Relaxed surfaces of Mg4Ir7As6 (Im-3m)

Miller indices refer to the conventional cell with roughly a = 8.1 Å. A slab's termination, or an adsorbate's site, needn't be the most stable one. Unless it was free, the lattice is the bulk crystal's, which may come from another functional.

A (211) slab (24 As, 28 Ir and 16 Mg atoms), relaxed in r2SCAN:
68
Lattice="7.0287 0 0 0 11.4779 0 0 0 27.5735" pbc="T T F"
Mg 3.379 3.206 7.36
As 3.949 5.899 7.492
As 6.1 1.858 7.755
As 6.085 9.566 7.811
Ir 5.801 4.213 8.193
Ir 5.889 7.206 8.281
Mg 1.205 5.708 8.37
Ir 1.116 2.777 8.759
Mg 0.912 11.457 8.839
Ir 1.011 8.671 8.924
Ir 4.829 11.473 9.014
As 3.171 9.648 9.64
Ir 3.458 4.354 9.728
Ir 3.452 7.14 9.662
As 3.164 1.757 9.757
As 5.544 5.699 10.118
Mg 5.766 2.715 10.44
Mg 5.745 8.718 10.497
As 1.43 3.938 11.043
As 6.196 11.46 10.984
As 1.462 7.513 11.073
Ir 1.197 1.442 11.317
Ir 1.248 10.056 11.342
Mg 3.571 11.442 11.946
Ir 3.514 2.854 12.108
Mg 3.473 5.743 12.138
Ir 3.497 8.589 12.126
Ir 7.009 5.731 12.158
Ir 5.871 1.431 12.968
Ir 5.873 10.024 12.981
As 5.55 3.932 13.194
As 5.554 7.523 13.202
As 0.919 11.471 13.358
Mg 1.175 2.869 13.778
Mg 1.168 8.608 13.796
As 1.424 5.732 14.215
As 3.817 1.784 14.372
As 3.822 9.671 14.38
Ir 3.499 4.285 14.593
Ir 3.5 7.17 14.606
Mg 5.898 0.004 15.436
Ir 5.875 2.85 15.447
Ir 2.363 11.47 15.415
Ir 5.858 8.593 15.466
Mg 5.801 5.703 15.627
Ir 1.095 4.317 16.232
Ir 1.146 7.181 16.257
As 0.881 1.774 16.501
As 0.913 9.677 16.531
As 3.175 5.721 16.59
Mg 3.627 2.979 17.076
Mg 3.606 8.454 17.133
As 3.828 11.438 17.456
As 6.208 7.496 17.817
Ir 5.914 10.093 17.846
Ir 5.92 1.401 17.912
As 6.201 3.909 17.933
Ir 1.332 2.932 18.649
Ir 4.542 5.734 18.559
Mg 1.431 5.718 18.735
Ir 1.227 8.516 18.814
Mg 1.138 11.447 19.203
Ir 3.483 1.467 19.293
Ir 3.57 9.952 19.38
As 3.287 3.827 19.763
As 3.272 7.597 19.819
As 5.422 0.16 20.082
Mg 5.993 8.945 20.213

A (211) slab (24 As, 28 Ir and 16 Mg atoms), relaxed in r2SCAN with the first 24 atoms held:
68
Lattice="7.0287 0 0 0 11.4779 0 0 0 27.1461" pbc="T T F"
Ir 3.514 4.304 11.302
Ir 3.514 7.174 11.302
Ir 2.343 0 12.13
Mg 5.857 0 12.13
Ir 5.857 2.869 12.13
Mg 5.857 5.739 12.13
Ir 5.857 8.608 12.13
Ir 1.171 4.304 12.958
Ir 1.171 7.174 12.958
As 0.869 1.805 13.172
As 0.869 9.673 13.172
As 3.212 5.739 13.359
Mg 3.514 2.869 13.787
Mg 3.514 8.608 13.787
As 3.817 0 14.214
As 6.16 3.934 14.401
As 6.16 7.544 14.401
Ir 5.857 1.435 14.615
Ir 5.857 10.043 14.615
Mg 1.171 0 15.443
Ir 1.171 2.869 15.443
Mg 1.171 5.739 15.443
Ir 4.686 5.739 15.443
Ir 1.171 8.608 15.443
Mg 5.811 2.711 7.407
Mg 5.811 8.767 7.407
As 6.348 0 7.473
As 1.461 3.891 7.709
As 1.461 7.587 7.709
Ir 1.18 1.524 8.188
Ir 1.18 9.953 8.188
Mg 3.572 0 8.331
Ir 3.491 2.955 8.768
Mg 3.284 5.739 8.817
Ir 3.491 8.523 8.768
Ir 0.139 5.739 8.981
Ir 5.814 1.384 9.707
Ir 5.814 10.094 9.707
As 5.519 3.995 9.805
As 5.519 7.483 9.805
As 0.879 0 10.088
Mg 1.087 3.004 10.427
Mg 1.087 8.473 10.427
As 3.785 1.796 11.037
As 1.484 5.739 10.958
As 3.785 9.682 11.037
Ir 3.451 1.436 16.22
Ir 3.451 10.042 16.22
As 3.211 3.961 16.52
As 3.211 7.517 16.52
As 5.543 0 16.592
Mg 5.967 2.721 17.115
Mg 5.967 8.757 17.115
As 6.147 5.739 17.459
As 1.519 1.814 17.912
Ir 1.202 4.332 17.892
Ir 1.202 7.146 17.892
As 1.519 9.664 17.912
Ir 6.885 0 18.563
Mg 3.795 0 18.731
Ir 3.672 2.787 18.666
Ir 3.672 8.691 18.666
Mg 3.467 5.739 19.219
Ir 5.842 4.262 19.308
Ir 5.842 7.216 19.308
As 5.639 1.904 19.78
As 5.639 9.574 19.78
As 0.757 5.739 20.019

A (111) slab (30 As, 35 Ir and 20 Mg atoms), relaxed in r2SCAN with the first 31 atoms held:
85
Lattice="11.4779 0 0 5.7389 9.9401 0 0 0 25.1654" pbc="T T F"
Ir 0 0 10.977
As 5.739 1.229 11.846
As 3.934 4.355 11.846
As 7.544 4.355 11.846
Mg 2.869 1.657 12.148
Mg 8.608 1.657 12.148
Ir 10.043 4.142 12.148
Ir 12.913 4.142 12.148
Mg 5.739 6.627 12.148
Ir 8.608 6.627 12.148
Mg 11.478 6.627 12.148
Ir 14.347 6.627 12.148
Ir 10.043 9.112 12.148
Ir 12.913 9.112 12.148
As 11.478 2.084 12.45
As 7.544 8.898 12.45
As 15.412 8.898 12.45
Ir 5.739 3.313 13.32
As 11.478 4.543 14.189
As 9.673 7.669 14.189
As 13.283 7.669 14.189
Mg 0 0 14.491
Ir 2.869 0 14.491
Mg 5.739 0 14.491
Ir 8.608 0 14.491
Ir 1.435 2.485 14.491
Ir 10.043 2.485 14.491
Mg 2.869 4.97 14.491
Mg 8.608 4.97 14.491
Ir 4.304 7.455 14.491
Ir 7.174 7.455 14.491
Mg 0 0 7.103
As 11.478 4.467 7.103
As 9.608 7.707 7.103
As 13.348 7.707 7.103
As 3.845 2.22 7.572
As 7.633 2.22 7.572
Ir 10.108 2.537 7.629
Ir 12.847 2.537 7.629
Mg 8.615 4.974 7.611
Mg 14.341 4.974 7.611
As 5.739 5.5 7.572
Ir 7.251 7.486 7.629
Ir 15.705 7.486 7.629
Ir 8.621 9.858 7.629
Mg 11.478 9.933 7.611
Ir 14.335 9.858 7.629
Ir 11.478 6.627 8.684
As 1.785 1.031 9.505
As 9.693 1.031 9.505
Mg 5.739 3.313 9.455
As 5.739 7.879 9.505
Ir 4.291 0.869 9.845
Ir 7.187 0.869 9.845
Ir 2.898 3.281 9.845
Ir 8.58 3.281 9.845
Mg 11.478 3.424 9.814
Ir 4.346 5.79 9.845
Ir 7.132 5.79 9.845
Mg 8.704 8.228 9.814
Mg 14.252 8.228 9.814
As 9.673 5.585 10.139
As 13.283 5.585 10.139
As 11.478 8.711 10.139
As 3.949 2.28 14.801
As 7.529 2.28 14.801
As 5.739 5.38 14.801
Ir 11.478 6.627 15.63
Ir 4.38 0.777 16.699
Ir 7.098 0.777 16.699
As 1.929 1.114 16.708
As 9.548 1.114 16.708
Ir 2.863 3.404 16.699
Ir 8.615 3.404 16.699
Ir 4.222 5.759 16.699
Ir 7.256 5.759 16.699
As 5.739 7.712 16.708
Mg 11.478 3.218 16.78
Mg 8.526 8.331 16.78
Mg 14.43 8.331 16.78
As 9.625 5.557 17.189
As 13.331 5.557 17.189
As 11.478 8.766 17.189
Mg 5.739 3.313 17.252
Ir 0 0 17.407

A (321) slab (30 As, 35 Ir and 20 Mg atoms), relaxed in r2SCAN with the first 33 atoms held:
85
Lattice="7.0287 0 0 -2.3429 17.5328 0 0 0 25.9703" pbc="T T F"
As 6.16 0.717 10.939
Ir 1.171 9.079 11.078
Ir -1.171 13.463 11.078
As 3.817 4.615 11.498
Ir 5.857 3.131 11.621
Mg 3.514 7.514 11.621
Ir 1.171 11.897 11.621
Mg -1.171 16.28 11.621
Ir 2.343 16.28 11.621
As 3.212 10.413 11.743
Ir 1.171 1.565 12.163
Ir 5.857 5.949 12.163
As 0.869 14.311 12.303
As -0.869 8.443 12.425
Mg 1.171 4.383 12.705
Mg 3.514 13.15 12.705
As 3.212 0.323 12.985
As -0.869 11.988 13.108
Ir 3.514 2.818 13.248
Ir 1.171 7.201 13.248
As 3.817 15.887 13.667
Mg 5.857 1.252 13.79
Ir 3.514 5.636 13.79
Mg 1.171 10.019 13.79
Ir 4.686 10.019 13.79
Ir -1.171 14.402 13.79
As 5.555 4.151 13.912
Ir 1.171 12.836 14.332
Ir -1.171 17.22 14.332
As 3.212 8.049 14.472
As 1.474 2.182 14.595
Mg 5.857 6.888 14.874
Mg 1.171 15.654 14.874
As -0.738 17.023 7.049
Mg 1.02 2.182 7.389
Ir 1.327 15.728 7.629
Mg 3.611 17.161 7.927
Ir 3.427 1.022 8.019
As 3.758 3.383 8.061
Ir 3.311 14.362 8.118
As -1.679 12.92 8.42
Mg 1.155 8.148 8.602
As 3.822 7.011 8.748
Ir 5.814 2.339 8.862
Ir -1.179 15.383 9.022
As 1.648 10.832 9.201
Mg 0.975 13.506 9.201
Mg 5.695 5.013 9.435
Ir 1.116 0.606 9.489
Ir 2.466 5.003 9.571
Ir 3.541 9.232 9.591
As 0.86 16.688 9.679
Ir 5.863 7.712 9.917
As 0.822 3.115 10.04
Mg -1.079 10.612 10.061
Ir 3.569 12.201 10.063
As 3.815 14.745 10.338
Mg 3.44 2.001 10.525
As 0.869 6.533 10.789
As 3.229 11.543 15.151
Ir 3.442 14.114 15.344
As 1.513 5.7 15.447
Ir 3.444 1.039 15.602
Ir -0.082 3.764 15.773
As -0.87 9.64 15.778
Ir 1.223 8.131 15.947
Mg 3.677 3.789 15.976
Mg -1.022 12.67 16.009
As -1.525 15.453 15.987
Ir 3.494 16.939 16.042
Ir 3.663 6.508 16.424
Ir 1.225 10.898 16.439
As 5.616 1.828 16.664
As 1.587 13.316 16.925
Mg 1.182 0.483 16.956
As 5.651 5.433 17.303
Ir 5.873 7.826 17.326
As 1.397 16.83 17.441
Mg 3.494 9.267 17.48
Ir 3.724 12.225 17.464
Ir -0.087 14.871 17.694
Ir -1.152 10.684 17.892
Mg 3.79 14.881 17.956
As 0.824 9.12 18.28
As -1.359 12.932 18.754

A (110) slab (12 As, 14 Ir and 8 Mg atoms), relaxed in r2SCAN with the first 15 atoms held:
34
Lattice="7.0287 0 0 -2.3429 6.6268 0 0 0 24.3631" pbc="T T F"
Ir 3.514 0 10.029
Mg 1.171 1.657 10.029
Ir -1.171 3.313 10.029
Mg 3.514 4.97 10.029
As 3.817 2.271 11.094
As 0.869 4.355 11.094
Ir 5.857 0.828 11.464
Ir -1.171 5.798 11.464
Mg 3.514 0 12.899
As 0.869 1.229 12.899
Mg -1.171 3.313 12.899
Ir 2.343 3.313 12.899
As 3.817 5.398 12.899
Ir 5.857 0.828 14.334
Ir -1.171 5.798 14.334
As 1.397 1.976 7.169
As 3.289 4.651 7.169
Mg 3.514 0 7.323
Mg -1.171 3.313 7.323
Ir 0 0 7.628
Ir 3.52 2.481 8.458
Ir 1.166 4.146 8.458
As 5.499 1.082 9.003
As -0.813 5.545 9.003
As 3.804 2.281 14.609
As 0.882 4.346 14.609
Ir 3.514 0 15.656
Ir -1.171 3.313 15.656
Mg 0.994 1.406 16.148
Mg 3.692 5.221 16.148
Ir 3.341 2.607 16.856
Ir 1.344 4.019 16.856
As 5.372 1.171 17
As -0.686 5.455 17

A (110) slab (24 As, 28 Ir and 16 Mg atoms), relaxed in r2SCAN:
68
Lattice="7.0287 0 0 -2.3429 13.2535 0 0 0 25.7979" pbc="T T F"
As -0.901 11.223 7.187
As 5.637 2.107 7.257
Mg 3.72 0.019 7.363
Mg 3.503 10.081 7.41
Ir 4.598 13.2 7.619
Ir 1.107 10.834 8.536
Ir 3.691 2.368 8.686
Ir -1.189 9.324 8.688
Ir 5.833 3.968 8.783
As 0.75 5.499 8.782
As 3.983 7.648 8.794
As 1.538 1.225 8.87
As 3.125 12.138 9.082
Mg 1.234 8.141 9.548
Mg 3.437 5.054 9.659
Mg -1.267 11.777 9.907
Mg 5.968 1.529 9.975
Ir 1.209 3.362 10.101
Ir -1.145 6.638 10.082
Ir 3.427 9.847 10.106
Ir 1.098 13.218 10.14
As 3.209 2.296 11.127
As 6.149 4.388 11.129
As -1.468 8.885 11.086
As 1.402 10.911 11.105
Ir 1.162 0.85 11.473
Ir 1.171 5.809 11.459
Ir 3.519 7.429 11.459
Ir 3.49 12.383 11.488
As 6.146 1.22 12.899
Mg 1.149 3.347 12.899
Ir 4.697 3.304 12.899
As 3.215 5.371 12.899
Mg -1.164 6.671 12.899
As 1.472 7.862 12.899
Ir -0.046 9.918 12.899
Mg 3.509 9.89 12.899
As -1.483 12.02 12.899
Mg 1.154 13.22 12.899
Ir 1.162 0.85 14.325
Ir 1.171 5.809 14.339
Ir 3.519 7.429 14.339
Ir 3.49 12.383 14.31
As 3.209 2.296 14.671
As 6.149 4.388 14.669
As -1.468 8.885 14.712
As 1.402 10.911 14.693
Ir 1.209 3.362 15.697
Ir -1.145 6.638 15.716
Ir 3.427 9.847 15.692
Ir 1.098 13.218 15.658
Mg 5.968 1.529 15.823
Mg -1.267 11.777 15.891
Mg 3.437 5.054 16.139
Mg 1.234 8.141 16.25
As 3.125 12.138 16.716
As 1.538 1.225 16.928
Ir 5.833 3.968 17.015
As 0.75 5.499 17.016
As 3.983 7.648 17.004
Ir 3.691 2.368 17.112
Ir -1.189 9.324 17.11
Ir 1.107 10.834 17.262
Ir 4.598 13.2 18.179
Mg 3.72 0.019 18.435
Mg 3.503 10.081 18.388
As 5.637 2.107 18.541
As -0.901 11.223 18.611
